Relaxed structures from a DFT study of the reaction PH3(g) → PH2* + H* (dissociative adsorption) at neighbouring atoms of two dimers in one row (bare Si and bare Si) on clean Si(001)-2×1

They can include metastable forms and reference structures, such as a clean host or a free molecule. Learned potentials proposed many of the starting structures, and made any amorphous part.

A slab (H35PSi112), relaxed in r2SCAN+rVV10 with the first 64 atoms held:
148
Lattice="15.3748 0 0 0 15.3748 0 0 0 25" pbc="T T F"
H 1.922 0.789 6
H 5.766 0.789 6
H 9.609 0.789 6
H 13.453 0.789 6
H 1.922 3.055 6
H 5.766 3.055 6
H 9.609 3.055 6
H 13.453 3.055 6
H 1.922 4.633 6
H 5.766 4.633 6
H 9.609 4.633 6
H 13.453 4.633 6
H 1.922 6.899 6
H 5.766 6.899 6
H 9.609 6.899 6
H 13.453 6.899 6
H 1.922 8.476 6
H 5.766 8.476 6
H 9.609 8.476 6
H 13.453 8.476 6
H 1.922 10.742 6
H 5.766 10.742 6
H 9.609 10.742 6
H 13.453 10.742 6
H 1.922 12.32 6
H 5.766 12.32 6
H 9.609 12.32 6
H 13.453 12.32 6
H 1.922 14.586 6
H 5.766 14.586 6
H 9.609 14.586 6
H 13.453 14.586 6
Si 1.922 1.922 6.968
Si 5.766 1.922 6.968
Si 9.609 1.922 6.968
Si 13.453 1.922 6.968
Si 1.922 5.766 6.968
Si 5.766 5.766 6.968
Si 9.609 5.766 6.968
Si 13.453 5.766 6.968
Si 1.922 9.609 6.968
Si 5.766 9.609 6.968
Si 9.609 9.609 6.968
Si 13.453 9.609 6.968
Si 1.922 13.453 6.968
Si 5.766 13.453 6.968
Si 9.609 13.453 6.968
Si 13.453 13.453 6.968
Si 0 1.922 8.327
Si 3.844 1.922 8.327
Si 7.687 1.922 8.327
Si 11.531 1.922 8.327
Si 0 5.766 8.327
Si 3.844 5.766 8.327
Si 7.687 5.766 8.327
Si 11.531 5.766 8.327
Si 0 9.609 8.327
Si 3.844 9.609 8.327
Si 7.687 9.609 8.327
Si 11.531 9.609 8.327
Si 0 13.453 8.327
Si 3.844 13.453 8.327
Si 7.687 13.453 8.327
Si 11.531 13.453 8.327
Si 3.864 0 9.686
Si 7.628 -0.001 9.685
Si 11.546 0.001 9.685
Si 15.316 0.002 9.678
Si 3.902 3.841 9.677
Si 7.67 3.843 9.684
Si 11.585 3.844 9.688
Si 15.353 3.843 9.687
Si 3.864 7.687 9.684
Si 7.64 7.69 9.689
Si 11.556 7.688 9.683
Si 15.317 7.686 9.679
Si 3.904 11.532 9.678
Si 7.667 11.53 9.684
Si 11.582 11.529 9.687
Si 15.357 11.531 9.684
Si 1.893 0 10.939
Si 1.95 3.843 10.939
Si 1.895 7.687 10.939
Si 1.952 11.532 10.939
Si 9.583 -0.001 10.951
Si 9.63 3.849 10.956
Si 9.6 7.701 10.954
Si 9.627 11.525 10.954
Si 13.429 0.008 11.131
Si 5.787 3.834 11.13
Si 13.475 3.844 11.146
Si 5.745 7.688 11.136
Si 13.435 7.68 11.136
Si 5.785 11.537 11.134
Si 13.476 11.53 11.135
Si 5.74 15.372 11.144
Si 1.921 1.922 12.266
Si 9.603 1.923 12.281
Si 1.922 5.764 12.266
Si 9.637 5.78 12.268
Si 1.926 9.61 12.265
Si 9.608 9.613 12.29
Si 9.574 13.448 12.267
Si 1.925 13.453 12.267
Si 5.75 5.755 12.527
Si 5.758 9.613 12.537
Si 13.471 9.605 12.536
Si 13.473 13.46 12.528
Si 5.765 1.92 12.552
Si 13.452 1.919 12.553
Si 13.449 5.764 12.555
Si 5.771 13.453 12.553
Si 0.107 1.813 13.803
Si 7.785 1.801 13.821
Si 3.736 2.028 13.802
Si 11.424 2.025 13.812
Si 3.737 5.654 13.8
Si 11.418 5.696 13.8
Si 7.784 5.796 13.753
Si 0.106 5.871 13.8
Si 0.114 9.497 13.8
Si 7.787 9.612 13.773
Si 11.449 9.606 13.78
Si 3.739 9.719 13.799
Si 3.742 13.347 13.8
Si 11.439 13.424 13.756
Si 7.803 13.51 13.797
Si 0.111 13.563 13.803
Si 2.853 -0.001 14.537
Si 10.492 0.023 14.543
Si 0.992 3.843 14.536
Si 8.714 3.808 14.539
Si 2.859 7.687 14.532
Si 0.989 11.529 14.535
Si 10.815 7.666 14.917
Si 10.75 11.526 14.933
Si 8.425 7.694 14.994
Si 8.348 11.549 14.993
Si 10.927 3.856 15.236
Si 8.277 15.344 15.248
Si 0.629 0 15.265
Si 3.216 3.842 15.263
Si 0.636 7.683 15.259
Si 3.214 11.533 15.258
H 7.884 7.66 16.382
H 6.248 11.579 16.762
P 7.611 11.382 17.13
H 7.82 12.76 17.417

A slab (H35PSi112), relaxed in r2SCAN+rVV10 with the first 64 atoms held:
148
Lattice="15.3748 0 0 0 15.3748 0 0 0 25" pbc="T T F"
H 1.922 0.789 6
H 5.766 0.789 6
H 9.609 0.789 6
H 13.453 0.789 6
H 1.922 3.055 6
H 5.766 3.055 6
H 9.609 3.055 6
H 13.453 3.055 6
H 1.922 4.633 6
H 5.766 4.633 6
H 9.609 4.633 6
H 13.453 4.633 6
H 1.922 6.899 6
H 5.766 6.899 6
H 9.609 6.899 6
H 13.453 6.899 6
H 1.922 8.476 6
H 5.766 8.476 6
H 9.609 8.476 6
H 13.453 8.476 6
H 1.922 10.742 6
H 5.766 10.742 6
H 9.609 10.742 6
H 13.453 10.742 6
H 1.922 12.32 6
H 5.766 12.32 6
H 9.609 12.32 6
H 13.453 12.32 6
H 1.922 14.586 6
H 5.766 14.586 6
H 9.609 14.586 6
H 13.453 14.586 6
Si 1.922 1.922 6.968
Si 5.766 1.922 6.968
Si 9.609 1.922 6.968
Si 13.453 1.922 6.968
Si 1.922 5.766 6.968
Si 5.766 5.766 6.968
Si 9.609 5.766 6.968
Si 13.453 5.766 6.968
Si 1.922 9.609 6.968
Si 5.766 9.609 6.968
Si 9.609 9.609 6.968
Si 13.453 9.609 6.968
Si 1.922 13.453 6.968
Si 5.766 13.453 6.968
Si 9.609 13.453 6.968
Si 13.453 13.453 6.968
Si 0 1.922 8.327
Si 3.844 1.922 8.327
Si 7.687 1.922 8.327
Si 11.531 1.922 8.327
Si 0 5.766 8.327
Si 3.844 5.766 8.327
Si 7.687 5.766 8.327
Si 11.531 5.766 8.327
Si 0 9.609 8.327
Si 3.844 9.609 8.327
Si 7.687 9.609 8.327
Si 11.531 9.609 8.327
Si 0 13.453 8.327
Si 3.844 13.453 8.327
Si 7.687 13.453 8.327
Si 11.531 13.453 8.327
Si 3.86 0 9.685
Si 7.63 -0.001 9.683
Si 11.551 0.002 9.685
Si 15.309 0 9.684
Si 3.908 3.844 9.681
Si 7.672 3.844 9.684
Si 11.591 3.844 9.685
Si 15.355 3.844 9.686
Si 3.86 7.688 9.685
Si 7.63 7.688 9.683
Si 11.551 7.685 9.685
Si 15.309 7.688 9.685
Si 3.908 11.531 9.679
Si 7.673 11.531 9.682
Si 11.596 11.531 9.68
Si 15.354 11.531 9.685
Si 1.889 -0.001 10.942
Si 9.586 0 10.944
Si 1.952 3.844 10.937
Si 9.636 3.844 10.948
Si 1.889 7.689 10.942
Si 9.586 7.686 10.943
Si 1.952 11.532 10.934
Si 9.642 11.531 10.937
Si 5.739 0 11.137
Si 5.795 3.844 11.139
Si 13.477 3.844 11.145
Si 5.739 7.687 11.137
Si 13.423 7.689 11.148
Si 5.793 11.531 11.134
Si 13.479 11.531 11.144
Si 13.423 15.373 11.148
Si 1.921 1.923 12.266
Si 9.606 1.921 12.272
Si 1.921 5.764 12.267
Si 9.605 5.766 12.273
Si 1.92 9.615 12.266
Si 9.612 9.606 12.257
Si 1.92 13.449 12.266
Si 9.612 13.455 12.257
Si 5.766 1.921 12.545
Si 5.767 5.767 12.545
Si 5.769 9.61 12.54
Si 5.769 13.452 12.54
Si 13.446 1.923 12.557
Si 13.445 5.765 12.556
Si 13.437 9.613 12.557
Si 13.437 13.449 12.557
Si 0.106 1.819 13.803
Si 7.787 1.811 13.806
Si 3.741 2.031 13.797
Si 11.415 2.025 13.812
Si 3.741 5.658 13.797
Si 11.415 5.663 13.813
Si 0.105 5.867 13.803
Si 7.786 5.877 13.807
Si 0.101 9.508 13.803
Si 7.815 9.519 13.756
Si 3.742 9.719 13.793
Si 11.407 9.736 13.813
Si 3.743 13.345 13.793
Si 11.407 13.327 13.814
Si 7.814 13.542 13.756
Si 0.102 13.554 13.803
Si 2.861 0.001 14.529
Si 1.004 3.843 14.537
Si 8.661 3.844 14.542
Si 2.861 7.688 14.529
Si 10.531 7.701 14.525
Si 10.53 15.362 14.525
Si 0.991 11.53 14.551
Si 8.547 11.53 14.758
Si 0.639 7.688 15.247
Si 8.306 7.71 15.236
Si 8.306 15.352 15.233
Si 0.639 -0.001 15.25
Si 3.229 3.844 15.262
Si 10.881 3.844 15.26
Si 3.231 11.532 15.263
Si 10.905 11.531 15.324
H 6.037 11.535 16.67
P 7.448 11.524 16.768
H 7.688 10.416 17.601
H 7.703 12.612 17.623

A slab (H35PSi112), relaxed in r2SCAN+rVV10 with the first 64 atoms held:
148
Lattice="15.3748 0 0 0 15.3748 0 0 0 25" pbc="T T F"
H 1.922 0.789 6
H 5.766 0.789 6
H 9.609 0.789 6
H 13.453 0.789 6
H 1.922 3.055 6
H 5.766 3.055 6
H 9.609 3.055 6
H 13.453 3.055 6
H 1.922 4.633 6
H 5.766 4.633 6
H 9.609 4.633 6
H 13.453 4.633 6
H 1.922 6.899 6
H 5.766 6.899 6
H 9.609 6.899 6
H 13.453 6.899 6
H 1.922 8.476 6
H 5.766 8.476 6
H 9.609 8.476 6
H 13.453 8.476 6
H 1.922 10.742 6
H 5.766 10.742 6
H 9.609 10.742 6
H 13.453 10.742 6
H 1.922 12.32 6
H 5.766 12.32 6
H 9.609 12.32 6
H 13.453 12.32 6
H 1.922 14.586 6
H 5.766 14.586 6
H 9.609 14.586 6
H 13.453 14.586 6
Si 1.922 1.922 6.968
Si 5.766 1.922 6.968
Si 9.609 1.922 6.968
Si 13.453 1.922 6.968
Si 1.922 5.766 6.968
Si 5.766 5.766 6.968
Si 9.609 5.766 6.968
Si 13.453 5.766 6.968
Si 1.922 9.609 6.968
Si 5.766 9.609 6.968
Si 9.609 9.609 6.968
Si 13.453 9.609 6.968
Si 1.922 13.453 6.968
Si 5.766 13.453 6.968
Si 9.609 13.453 6.968
Si 13.453 13.453 6.968
Si 0 1.922 8.327
Si 3.844 1.922 8.327
Si 7.687 1.922 8.327
Si 11.531 1.922 8.327
Si 0 5.766 8.327
Si 3.844 5.766 8.327
Si 7.687 5.766 8.327
Si 11.531 5.766 8.327
Si 0 9.609 8.327
Si 3.844 9.609 8.327
Si 7.687 9.609 8.327
Si 11.531 9.609 8.327
Si 0 13.453 8.327
Si 3.844 13.453 8.327
Si 7.687 13.453 8.327
Si 11.531 13.453 8.327
Si 3.859 0 9.684
Si 7.623 0 9.681
Si 11.551 0 9.687
Si 15.315 0 9.685
Si 3.901 3.844 9.683
Si 7.671 3.844 9.685
Si 11.598 3.844 9.684
Si 15.356 3.842 9.685
Si 3.858 7.687 9.683
Si 7.623 7.687 9.679
Si 11.551 7.687 9.685
Si 15.31 7.687 9.68
Si 3.902 11.53 9.683
Si 7.671 11.531 9.685
Si 11.597 11.531 9.684
Si 15.355 11.533 9.685
Si 1.895 0 10.946
Si 9.578 0 10.938
Si 1.945 3.843 10.944
Si 9.642 3.845 10.941
Si 1.888 7.687 10.937
Si 9.578 7.687 10.935
Si 1.945 11.532 10.944
Si 9.642 11.53 10.942
Si 5.736 0 11.139
Si 13.428 0 11.146
Si 5.792 3.844 11.137
Si 13.483 3.845 11.148
Si 5.738 7.687 11.134
Si 13.427 7.687 11.144
Si 5.792 11.531 11.137
Si 13.483 11.529 11.148
Si 1.926 1.922 12.272
Si 9.61 1.921 12.266
Si 1.919 5.764 12.259
Si 9.611 5.77 12.266
Si 1.919 9.611 12.258
Si 9.611 9.605 12.266
Si 1.925 13.453 12.272
Si 9.61 13.454 12.267
Si 5.765 1.923 12.545
Si 5.762 5.767 12.541
Si 5.762 9.608 12.541
Si 5.765 13.452 12.544
Si 13.46 1.921 12.557
Si 13.467 5.769 12.556
Si 13.467 9.606 12.557
Si 13.46 13.453 12.557
Si 0.116 1.818 13.812
Si 7.791 1.813 13.797
Si 3.745 2.033 13.805
Si 11.425 2.026 13.803
Si 3.717 5.676 13.758
Si 11.429 5.664 13.803
Si 0.122 5.891 13.814
Si 7.789 5.873 13.794
Si 0.122 9.483 13.813
Si 7.789 9.5 13.794
Si 3.716 9.7 13.757
Si 11.429 9.712 13.803
Si 3.745 13.342 13.805
Si 11.426 13.351 13.804
Si 0.115 13.556 13.812
Si 7.79 13.56 13.797
Si 2.871 0 14.541
Si 10.528 0.001 14.537
Si 8.674 3.843 14.528
Si 0.999 3.856 14.525
Si 10.542 7.688 14.55
Si 0.999 11.517 14.525
Si 8.674 11.53 14.529
Si 2.984 7.688 14.759
Si 3.224 3.866 15.234
Si 3.223 11.509 15.234
Si 0.65 -0.001 15.259
Si 8.302 0 15.26
Si 10.895 3.845 15.253
Si 0.625 7.687 15.324
Si 8.303 7.687 15.262
Si 10.895 11.531 15.254
H 5.466 7.687 16.719
P 4.054 7.692 16.784
H 3.784 6.596 17.624
H 3.79 8.792 17.62
